Relaxed surfaces of NbB2 (P6/mmm)

Miller indices refer to the conventional cell with roughly a = 3.1 Å, c = 3.3 Å. A slab's termination, or an adsorbate's site, needn't be the most stable one. Unless it was free, the lattice is the bulk crystal's, which may come from another functional.

A (10-11) slab (16 B and 8 Nb atoms), relaxed in r2SCAN:
24
Lattice="3.1026 0 0 1.5513 4.2738 0 0 0 30.1029" pbc="T T F"
B 1.551 0.838 7.453
B 3.103 0.226 7.79
Nb 3.103 2.668 7.844
B 1.551 3.378 9.482
Nb 1.551 0.941 9.852
B 3.103 2.789 10.156
B 3.103 1.646 11.562
Nb 1.551 3.49 11.93
B 1.551 1.073 12.255
B 3.103 4.216 13.654
Nb 3.103 1.792 14.001
B 1.551 3.654 14.364
B 1.551 2.511 15.739
Nb 1.551 0.099 16.102
B 3.103 1.948 16.449
B 3.103 0.818 17.848
Nb 1.551 2.675 18.173
B 1.551 0.245 18.541
B 3.103 3.376 19.947
Nb 3.103 0.95 20.251
B 1.551 2.787 20.621
B 1.551 1.665 22.313
Nb 3.103 3.497 22.259
B 3.103 1.053 22.65

A (11-22) slab (40 B and 20 Nb atoms), relaxed in r2SCAN:
60
Lattice="4.5466 0 0 0 10.7479 0 0 0 26.1197" pbc="T T F"
B 1.319 7.223 7.465
B 1.319 8.899 7.465
Nb 3.586 8.061 7.583
B 0.211 6.146 8.209
B 0.211 9.976 8.209
B 0.237 0.878 8.582
B 0.237 4.496 8.582
Nb 2.492 5.437 8.619
Nb 2.492 10.685 8.619
B 3.656 1.807 9.502
B 3.656 3.567 9.502
Nb 1.391 2.687 9.675
B 3.698 7.168 9.683
Nb 1.421 8.061 9.728
B 3.698 8.954 9.683
Nb 0.335 0.001 10.827
B 2.624 0.907 10.785
B 2.624 4.467 10.785
Nb 0.335 5.373 10.827
B 2.606 6.261 10.785
B 2.606 9.861 10.785
B 1.539 1.798 11.912
Nb 3.814 2.687 11.912
B 1.539 3.576 11.912
B 1.542 7.16 11.938
Nb 3.815 8.061 11.929
B 1.542 8.962 11.938
Nb 2.741 -0.001 13.06
B 0.468 0.9 13.06
B 0.468 4.474 13.06
Nb 2.741 5.375 13.06
B 0.468 6.262 13.06
B 0.468 9.86 13.06
B 3.944 1.798 14.208
Nb 1.669 2.687 14.208
B 3.944 3.576 14.208
B 3.941 7.16 14.182
Nb 1.668 8.061 14.191
B 3.941 8.962 14.182
Nb 0.602 0.001 15.293
B 2.859 0.907 15.335
B 2.859 4.467 15.335
Nb 0.602 5.373 15.293
B 2.877 6.261 15.335
B 2.877 9.861 15.335
Nb 4.092 2.687 16.444
B 1.785 7.168 16.436
Nb 4.062 8.061 16.391
B 1.785 8.954 16.436
B 1.827 1.807 16.618
B 1.827 3.567 16.618
B 0.699 0.878 17.538
B 0.699 4.496 17.538
Nb 2.991 5.437 17.501
Nb 2.991 10.685 17.501
B 0.725 6.146 17.911
B 0.725 9.976 17.911
Nb 1.897 8.061 18.536
B 4.164 7.223 18.654
B 4.164 8.899 18.654

A (11-22) slab (20 B and 10 Nb atoms), relaxed in r2SCAN:
30
Lattice="4.5466 0 0 0 5.3739 0 0 0 24.9858" pbc="T T F"
B 2.355 0.842 7.452
B 2.355 4.531 7.452
Nb 0.047 0 7.572
B 1.239 1.817 8.341
B 1.239 3.557 8.341
Nb 3.519 2.687 8.544
Nb 2.466 0 9.714
B 0.205 0.903 9.666
B 0.205 4.471 9.666
B 3.655 1.796 10.777
Nb 1.382 2.687 10.798
B 3.655 3.578 10.777
Nb 0.33 0 11.937
B 2.6 0.894 11.943
B 2.6 4.48 11.943
B 1.512 1.793 13.042
Nb 3.782 2.687 13.049
B 1.512 3.581 13.042
Nb 2.73 0 14.187
B 0.457 0.891 14.209
B 0.457 4.483 14.209
B 3.907 1.784 15.32
Nb 1.646 2.687 15.272
B 3.907 3.59 15.32
Nb 0.593 0 16.442
B 2.873 0.87 16.644
B 2.873 4.504 16.644
Nb 4.065 2.687 17.413
B 1.757 1.844 17.533
B 1.757 3.529 17.533

A (20-23) slab (52 B and 26 Nb atoms), relaxed in r2SCAN:
78
Lattice="3.1026 0 0 0 20.8959 0 0 0 25.8913" pbc="T T F"
Nb 0 0.241 7.58
B 0 2.576 7.606
B 1.551 1.951 7.654
B 1.551 13.029 7.748
B 0 12.316 8.092
Nb 1.551 4.261 8.37
B 1.551 6.714 8.446
Nb 0 14.674 8.387
B 0 17.145 8.436
B 0 6.041 8.671
B 1.551 16.497 8.658
B 0 10.856 9.12
Nb 1.551 18.84 9.142
Nb 0 8.39 9.178
B 1.551 0.401 9.26
B 1.551 10.17 9.649
B 0 20.603 9.813
Nb 0 2.161 9.999
Nb 1.551 12.598 10.026
B 0 4.608 10.104
B 1.551 15.04 10.125
B 1.551 3.905 10.668
B 0 14.333 10.69
Nb 1.551 6.339 10.826
Nb 0 16.754 10.845
B 1.551 8.793 10.903
B 0 19.184 10.935
B 0 8.073 11.483
B 1.551 18.487 11.501
Nb 1.551 0.032 11.663
Nb 0 10.484 11.652
B 1.551 2.49 11.796
B 0 12.934 11.837
B 0 1.798 12.378
B 1.551 12.233 12.387
Nb 0 4.234 12.531
Nb 1.551 14.666 12.543
B 0 6.683 12.647
B 1.551 17.103 12.666
B 1.551 5.99 13.225
B 0 16.41 13.245
Nb 1.551 8.427 13.348
Nb 0 18.859 13.36
B 0 0.399 13.513
B 1.551 10.86 13.504
B 0 10.159 14.054
B 1.551 20.603 14.095
Nb 1.551 2.165 14.228
Nb 0 12.609 14.24
B 1.551 4.606 14.391
B 0 15.02 14.409
B 0 3.909 14.956
Nb 0 6.339 15.046
B 1.551 14.299 14.988
Nb 1.551 16.754 15.065
B 0 8.76 15.201
B 1.551 19.188 15.223
B 1.551 8.053 15.766
B 0 18.485 15.787
Nb 0 0.036 15.893
Nb 1.551 10.495 15.866
B 0 2.489 16.079
B 1.551 12.922 16.242
B 1.551 1.796 16.631
Nb 1.551 4.252 16.749
Nb 0 14.703 16.713
B 0 12.236 16.771
B 1.551 6.596 17.233
B 0 17.052 17.221
B 1.551 16.379 17.445
B 0 5.948 17.455
Nb 0 8.419 17.504
Nb 1.551 18.832 17.521
B 0 10.777 17.799
B 1.551 10.064 18.143
B 1.551 0.245 18.237
Nb 0 1.956 18.311
B 0 20.517 18.285

A (20-23) slab (26 B and 13 Nb atoms), relaxed in r2SCAN with the first 15 atoms held:
39
Lattice="3.1026 0 0 1.5513 10.448 0 0 0 25.7488" pbc="T T F"
Nb 1.551 6.302 10.809
B 1.551 8.741 10.951
B 3.103 8.05 11.521
Nb 1.551 0.041 11.664
B 1.551 2.48 11.806
B 3.103 1.789 12.376
Nb 3.103 4.229 12.518
B 3.103 6.668 12.661
B 1.551 5.977 13.231
Nb 1.551 8.416 13.373
B 3.103 0.407 13.515
B 3.103 10.164 14.085
Nb 1.551 2.156 14.228
B 1.551 4.595 14.37
B 3.103 3.904 14.94
Nb 3.102 0.214 7.575
B 3.102 2.559 7.612
B 1.551 1.915 7.733
Nb 1.551 4.248 8.367
B 1.552 6.7 8.426
B 3.103 6.04 8.673
Nb 3.103 8.393 9.145
B 1.551 0.404 9.249
B 1.551 10.151 9.813
Nb 3.102 2.154 9.998
B 3.102 4.593 10.098
B 1.551 3.886 10.667
Nb 3.103 6.334 15.054
B 3.103 8.763 15.226
B 1.551 8.057 15.793
Nb 3.103 0.063 15.874
B 3.103 2.499 16.209
B 1.551 1.816 16.747
Nb 1.552 4.28 16.686
B 1.551 6.616 17.236
B 3.102 5.946 17.442
Nb 3.102 8.432 17.525
B 1.551 0.353 17.788
B 1.551 10.088 18.15
